Relaxed structures from a DFT study of atomic H adsorbed on Al/Sc-terminated Al3Sc(111) precovered with 16.4 Al per nm²

They can include metastable forms and reference structures, such as a clean host or a free molecule. Learned potentials proposed many of the starting structures, and made any amorphous part.

A slab (Al67HSc16), relaxed in rev-vdW-DF2 with the first 32 atoms held:
84
Lattice="11.5808 0 0 -5.7904 10.0292 0 0 0 25" pbc="T T F"
Sc 0 0 6
Al 2.895 0 6
Sc 5.79 0 6
Al 8.686 0 6
Al -1.448 2.507 6
Al 1.448 2.507 6
Al 4.343 2.507 6
Al 7.238 2.507 6
Sc -2.895 5.015 6
Al 0 5.015 6
Sc 2.895 5.015 6
Al 5.79 5.015 6
Al -4.343 7.522 6
Al -1.448 7.522 6
Al 1.448 7.522 6
Al 4.343 7.522 6
Al 1.448 0.836 8.364
Al 4.343 0.836 8.364
Al 7.238 0.836 8.364
Al 10.133 0.836 8.364
Sc 0 3.343 8.364
Al 2.895 3.343 8.364
Sc 5.79 3.343 8.364
Al 8.686 3.343 8.364
Al -1.448 5.85 8.364
Al 1.448 5.85 8.364
Al 4.343 5.85 8.364
Al 7.238 5.85 8.364
Sc -2.895 8.358 8.364
Al 0 8.358 8.364
Sc 2.895 8.358 8.364
Al 5.79 8.358 8.364
Al 5.775 1.671 10.722
Sc 8.67 1.672 10.745
Al -1.447 4.184 10.715
Al 1.426 4.175 10.718
Al 4.343 4.17 10.701
Al 7.219 4.175 10.729
Al -2.893 6.714 10.718
Al 2.891 6.716 10.724
Sc 5.788 6.678 10.745
Al -1.472 9.195 10.743
Al 1.445 9.186 10.728
Al -0.015 1.669 10.813
Sc 2.873 1.687 10.766
Sc 0.003 6.696 10.779
Al -4.379 9.222 10.784
Al 4.354 9.203 10.774
Sc 2.909 4.989 13
Sc -2.902 5.064 13.002
Al 2.899 0.015 13.122
Al 4.369 2.497 13.112
Al 7.247 2.545 13.146
Al 10.074 2.545 13.112
Al 0.025 4.981 13.121
Al 4.328 7.538 13.119
Al -4.331 7.561 13.119
Sc -0.013 10.016 13.061
Al 2.866 9.973 13.085
Al 5.785 5.011 13.158
Al -1.445 7.501 13.208
Al 1.448 2.532 13.317
Al 1.452 7.477 13.265
Sc 11.546 0.035 13.399
Al 3.508 6.387 15.42
Al 1.391 9.339 15.417
Al 4.346 0.82 15.518
Al 9.255 0.946 15.525
Al 4.007 3.607 15.52
Al 8.604 3.658 15.527
Al 1.488 4.606 15.542
Al -0.99 5.508 15.547
Al -3.353 6.623 15.517
Al 5.738 7.804 15.531
Al -0.428 2.705 15.597
Al -3.631 9.284 15.642
Al 6.613 2.025 15.744
Al -1.071 8.192 15.841
Al 6.202 4.98 15.947
Al 1.981 1.927 16.172
Al -0.076 0.213 16.79
Al 1.271 7.074 16.82
Al 3.523 8.608 16.973
H 2.394 7.915 18.119

A slab (Al67HSc16), relaxed in rev-vdW-DF2 with the first 32 atoms held:
84
Lattice="11.5808 0 0 -5.7904 10.0292 0 0 0 25" pbc="T T F"
Sc 0 0 6
Al 2.895 0 6
Sc 5.79 0 6
Al 8.686 0 6
Al -1.448 2.507 6
Al 1.448 2.507 6
Al 4.343 2.507 6
Al 7.238 2.507 6
Sc -2.895 5.015 6
Al 0 5.015 6
Sc 2.895 5.015 6
Al 5.79 5.015 6
Al -4.343 7.522 6
Al -1.448 7.522 6
Al 1.448 7.522 6
Al 4.343 7.522 6
Al 1.448 0.836 8.364
Al 4.343 0.836 8.364
Al 7.238 0.836 8.364
Al 10.133 0.836 8.364
Sc 0 3.343 8.364
Al 2.895 3.343 8.364
Sc 5.79 3.343 8.364
Al 8.686 3.343 8.364
Al -1.448 5.85 8.364
Al 1.448 5.85 8.364
Al 4.343 5.85 8.364
Al 7.238 5.85 8.364
Sc -2.895 8.358 8.364
Al 0 8.358 8.364
Sc 2.895 8.358 8.364
Al 5.79 8.358 8.364
Al 5.777 1.691 10.719
Al -1.443 4.17 10.729
Al 1.415 4.179 10.726
Al 4.336 4.174 10.724
Al 7.236 4.176 10.71
Al -2.898 6.698 10.726
Al 2.884 6.701 10.719
Sc 5.798 6.685 10.729
Al -1.47 9.196 10.736
Al 1.447 9.197 10.713
Al -0.004 1.643 10.78
Sc 2.895 1.676 10.763
Sc 8.672 1.657 10.766
Sc -0.028 6.701 10.779
Al -4.365 9.214 10.775
Al 4.348 9.194 10.793
Sc 5.805 0.034 13.021
Sc 2.853 5.017 13.015
Sc 8.683 5.01 13.028
Al 1.423 2.514 13.149
Al 10.107 2.517 13.093
Al 7.214 2.554 13.143
Al 5.734 5.015 13.088
Al -4.277 7.536 13.096
Al 4.357 7.474 13.106
Al 1.466 7.571 13.072
Al 8.669 0.005 13.246
Al 4.322 2.512 13.218
Al 0.009 5.02 13.153
Al -2.881 9.999 13.161
Sc 5.777 10.008 13.339
Al -1.411 7.531 13.364
Al 4.407 0.044 15.549
Al -0.332 2.209 15.521
Al 8.813 3.366 15.471
Al 1.849 3.789 15.547
Al 4.208 5.643 15.517
Al -2.939 6.416 15.522
Al 1.658 6.441 15.481
Al 1.246 9.121 15.476
Al 1.988 1.03 15.56
Al 6.575 1.744 15.63
Al 6.554 4.583 15.618
Al 6.251 7.568 15.562
Al 3.779 8.312 15.603
Al -0.609 4.935 15.846
Al 4.23 2.87 16.026
Al 9.041 0.806 16.243
Al -0.722 7.57 16.305
Al 5.697 9.886 16.794
Al -3.28 8.729 17.03
H -2.986 8.514 18.593

A slab (Al67HSc16), relaxed in rev-vdW-DF2 with the first 32 atoms held:
84
Lattice="11.5808 0 0 -5.7904 10.0292 0 0 0 25" pbc="T T F"
Sc 0 0 6
Al 2.895 0 6
Sc 5.79 0 6
Al 8.686 0 6
Al -1.448 2.507 6
Al 1.448 2.507 6
Al 4.343 2.507 6
Al 7.238 2.507 6
Sc -2.895 5.015 6
Al 0 5.015 6
Sc 2.895 5.015 6
Al 5.79 5.015 6
Al -4.343 7.522 6
Al -1.448 7.522 6
Al 1.448 7.522 6
Al 4.343 7.522 6
Al 1.448 0.836 8.364
Al 4.343 0.836 8.364
Al 7.238 0.836 8.364
Al 10.133 0.836 8.364
Sc 0 3.343 8.364
Al 2.895 3.343 8.364
Sc 5.79 3.343 8.364
Al 8.686 3.343 8.364
Al -1.448 5.85 8.364
Al 1.448 5.85 8.364
Al 4.343 5.85 8.364
Al 7.238 5.85 8.364
Sc -2.895 8.358 8.364
Al 0 8.358 8.364
Sc 2.895 8.358 8.364
Al 5.79 8.358 8.364
Al 0 1.671 10.742
Al 5.781 1.687 10.709
Sc 8.679 1.666 10.739
Al 1.434 4.177 10.728
Al 4.346 4.187 10.698
Al 2.887 6.708 10.716
Al -4.355 9.198 10.75
Al -1.482 9.191 10.707
Al 1.436 9.193 10.717
Al 4.349 9.203 10.741
Sc 2.883 1.686 10.752
Al -1.461 4.191 10.764
Al 7.242 4.18 10.793
Al -2.898 6.664 10.772
Sc 0.005 6.695 10.766
Sc 5.782 6.68 10.763
Sc 2.934 5.059 13.003
Sc -0.067 10.025 12.988
Sc -0.001 0.001 13.145
Al 2.888 0.009 13.118
Al 8.612 0.009 13.117
Al -1.424 2.497 13.056
Al 4.364 2.549 13.051
Al 0.06 4.999 13.116
Al -1.469 7.523 13.149
Al 7.232 7.529 13.11
Al 4.317 7.571 13.136
Al 7.238 2.464 13.188
Al 5.797 5.003 13.217
Al 1.468 2.527 13.291
Sc -2.87 5.002 13.255
Al 1.428 7.537 13.278
Al -0.451 3.414 15.402
Al 4.133 3.953 15.447
Al 4.467 1.315 15.457
Al -0.81 6.055 15.521
Al 5.951 8.207 15.497
Al 6.977 0.32 15.56
Al 9.041 1.986 15.555
Al 1.629 5.03 15.627
Al 3.785 6.602 15.614
Al -3.172 7.104 15.558
Al -1.015 8.719 15.565
Al 3.607 9.306 15.601
Al 6.645 2.975 15.816
Al -3.525 9.805 15.786
Al 6.273 5.582 15.945
Al 1.986 2.416 16.105
Al 1.368 7.683 16.16
Al -0.149 0.808 16.32
Al 8.739 4.566 16.671
H -2.586 4.73 18.247

A slab (Al67HSc16), relaxed in rev-vdW-DF2 with the first 32 atoms held:
84
Lattice="11.5808 0 0 -5.7904 10.0292 0 0 0 25" pbc="T T F"
Sc 0 0 6
Al 2.895 0 6
Sc 5.79 0 6
Al 8.686 0 6
Al -1.448 2.507 6
Al 1.448 2.507 6
Al 4.343 2.507 6
Al 7.238 2.507 6
Sc -2.895 5.015 6
Al 0 5.015 6
Sc 2.895 5.015 6
Al 5.79 5.015 6
Al -4.343 7.522 6
Al -1.448 7.522 6
Al 1.448 7.522 6
Al 4.343 7.522 6
Al 1.448 0.836 8.364
Al 4.343 0.836 8.364
Al 7.238 0.836 8.364
Al 10.133 0.836 8.364
Sc 0 3.343 8.364
Al 2.895 3.343 8.364
Sc 5.79 3.343 8.364
Al 8.686 3.343 8.364
Al -1.448 5.85 8.364
Al 1.448 5.85 8.364
Al 4.343 5.85 8.364
Al 7.238 5.85 8.364
Sc -2.895 8.358 8.364
Al 0 8.358 8.364
Sc 2.895 8.358 8.364
Al 5.79 8.358 8.364
Al 0.001 1.687 10.725
Al 5.784 1.706 10.717
Sc 8.691 1.673 10.747
Al 1.451 4.178 10.739
Al 4.325 4.193 10.733
Sc -0.002 6.699 10.741
Al -4.33 9.186 10.716
Al -1.475 9.201 10.72
Al 1.43 9.199 10.706
Al 4.333 9.187 10.69
Sc 2.887 1.673 10.782
Al -1.46 4.19 10.777
Al 7.249 4.188 10.792
Al -2.894 6.67 10.771
Al 2.881 6.688 10.751
Sc 5.786 6.692 10.75
Sc 5.768 0.056 12.993
Al 0.018 5 13.048
Al 2.849 10.003 13.042
Sc 5.764 9.975 12.986
Al 4.349 2.554 13.094
Sc 2.895 5.022 13.147
Al 5.797 5.003 13.13
Al -4.339 7.518 13.113
Al 4.31 7.535 13.134
Al -1.433 7.582 13.129
Al -1.423 2.476 13.178
Al 1.41 2.47 13.211
Al 7.266 2.487 13.197
Al 1.415 7.537 13.225
Al 2.882 0.01 13.284
Sc -2.869 5.02 13.275
Al 7.317 0.544 15.435
Al -0.096 3.761 15.448
Al 3.964 9.491 15.425
Al 4.837 1.523 15.522
Al 4.521 4.205 15.517
Al -0.356 6.291 15.465
Al -2.77 7.321 15.503
Al 6.381 8.468 15.519
Al 0.314 1.142 15.613
Al 6.703 5.809 15.635
Al -0.669 8.915 15.62
Al 4.198 6.814 15.749
Al 2.396 2.706 15.802
Al 7.003 3.196 15.83
Al 9.416 2.192 15.866
Al 1.759 7.9 16.03
Al -3.081 10.025 16.166
Al 2.097 5.256 16.282
Al -2.488 4.821 16.663
H -2.511 5.082 18.247

A slab (Al67HSc16), relaxed in rev-vdW-DF2 with the first 32 atoms held:
84
Lattice="11.5808 0 0 -5.7904 10.0292 0 0 0 25" pbc="T T F"
Sc 0 0 6
Al 2.895 0 6
Sc 5.79 0 6
Al 8.686 0 6
Al -1.448 2.507 6
Al 1.448 2.507 6
Al 4.343 2.507 6
Al 7.238 2.507 6
Sc -2.895 5.015 6
Al 0 5.015 6
Sc 2.895 5.015 6
Al 5.79 5.015 6
Al -4.343 7.522 6
Al -1.448 7.522 6
Al 1.448 7.522 6
Al 4.343 7.522 6
Al 1.448 0.836 8.364
Al 4.343 0.836 8.364
Al 7.238 0.836 8.364
Al 10.133 0.836 8.364
Sc 0 3.343 8.364
Al 2.895 3.343 8.364
Sc 5.79 3.343 8.364
Al 8.686 3.343 8.364
Al -1.448 5.85 8.364
Al 1.448 5.85 8.364
Al 4.343 5.85 8.364
Al 7.238 5.85 8.364
Sc -2.895 8.358 8.364
Al 0 8.358 8.364
Sc 2.895 8.358 8.364
Al 5.79 8.358 8.364
Al -0.005 1.687 10.72
Sc 2.889 1.673 10.744
Al 5.793 1.707 10.729
Al 1.435 4.179 10.733
Al 4.339 4.186 10.716
Sc -0.006 6.696 10.725
Al 2.878 6.704 10.743
Al -4.329 9.175 10.724
Al -1.476 9.191 10.736
Al 1.434 9.201 10.707
Al 4.332 9.187 10.707
Sc 8.696 1.67 10.767
Al -1.468 4.189 10.776
Al 7.252 4.184 10.81
Al -2.905 6.658 10.773
Sc 5.773 6.688 10.771
Sc 5.783 0.045 13.008
Sc 5.785 9.995 12.992
Al 1.425 2.482 13.123
Al 4.344 2.539 13.108
Sc 2.913 5.02 13.057
Al 0.034 5.057 13.058
Al -4.334 7.522 13.123
Al -1.427 7.539 13.113
Al 2.856 9.993 13.107
Al 2.895 0.007 13.207
Al -1.402 2.475 13.209
Al 7.275 2.481 13.195
Al 5.8 4.988 13.169
Al 4.322 7.548 13.23
Al 1.442 7.56 13.214
Sc -2.861 4.997 13.394
Al 1.57 5.751 15.417
Al -0.574 8.72 15.43
Al 7.261 0.476 15.522
Al 0.204 1.371 15.538
Al 4.726 1.473 15.531
Al -0.526 4.108 15.467
Al 4.399 4.295 15.549
Al -2.765 7.265 15.489
Al 6.35 8.521 15.529
Al 3.965 9.6 15.514
Al 2.177 3.026 15.648
Al 6.581 5.869 15.733
Al 6.841 3.19 15.812
Al 4.06 6.929 15.929
Al 9.274 2.268 15.953
Al 2.598 0.084 16.086
Al -2.76 4.86 16.798
Al 1.664 8.023 16.821
Al -0.548 6.482 16.962
H 0.598 7.229 18.119

A slab (Al67Sc16), relaxed in rev-vdW-DF2 with the first 32 atoms held:
83
Lattice="11.5808 0 0 -5.7904 10.0292 0 0 0 25" pbc="T T F"
Sc 0 0 6
Al 2.895 0 6
Sc 5.79 0 6
Al 8.686 0 6
Al -1.448 2.507 6
Al 1.448 2.507 6
Al 4.343 2.507 6
Al 7.238 2.507 6
Sc -2.895 5.015 6
Al 0 5.015 6
Sc 2.895 5.015 6
Al 5.79 5.015 6
Al -4.343 7.522 6
Al -1.448 7.522 6
Al 1.448 7.522 6
Al 4.343 7.522 6
Al 1.448 0.836 8.364
Al 4.343 0.836 8.364
Al 7.238 0.836 8.364
Al 10.133 0.836 8.364
Sc 0 3.343 8.364
Al 2.895 3.343 8.364
Sc 5.79 3.343 8.364
Al 8.686 3.343 8.364
Al -1.448 5.85 8.364
Al 1.448 5.85 8.364
Al 4.343 5.85 8.364
Al 7.238 5.85 8.364
Sc -2.895 8.358 8.364
Al 0 8.358 8.364
Sc 2.895 8.358 8.364
Al 5.79 8.358 8.364
Sc 2.898 1.682 10.743
Al 5.783 1.693 10.713
Al -1.443 4.173 10.732
Al 1.416 4.184 10.717
Al 4.339 4.177 10.723
Al 7.237 4.176 10.715
Al -2.896 6.694 10.723
Al 2.881 6.701 10.717
Sc 5.793 6.682 10.73
Al -1.468 9.197 10.729
Al 1.447 9.196 10.716
Al -0.005 1.642 10.787
Sc 8.676 1.656 10.775
Sc -0.026 6.704 10.794
Al -4.371 9.214 10.771
Al 4.348 9.192 10.809
Sc 5.804 0.041 13.012
Sc -2.885 5.012 13.035
Sc 2.847 5.01 13.009
Al 1.422 2.509 13.134
Al 10.115 2.513 13.111
Al 7.218 2.558 13.146
Al 5.738 5.023 13.118
Al -4.255 7.536 13.076
Al 4.352 7.472 13.131
Al 1.471 7.578 13.106
Al -2.88 9.995 13.107
Al 4.32 2.506 13.198
Al 0.01 5.013 13.161
Al 8.668 0.005 13.278
Sc 5.792 10 13.358
Al -1.413 7.548 13.46
Al 4.343 0.032 15.494
Al 1.959 1.101 15.509
Al 8.734 3.364 15.481
Al 1.766 3.828 15.535
Al 4.114 5.628 15.539
Al -3.026 6.425 15.527
Al 1.558 6.457 15.549
Al 6.141 7.518 15.488
Al 1.12 9.082 15.514
Al 6.512 1.732 15.609
Al -0.399 2.234 15.591
Al 3.683 8.289 15.644
Al 6.479 4.593 15.696
Al -0.718 4.994 15.818
Al 4.161 2.872 15.985
Al 8.973 0.785 16.233
Al -0.89 7.601 16.579
Al 5.688 9.855 16.781
Al -3.407 8.77 16.903
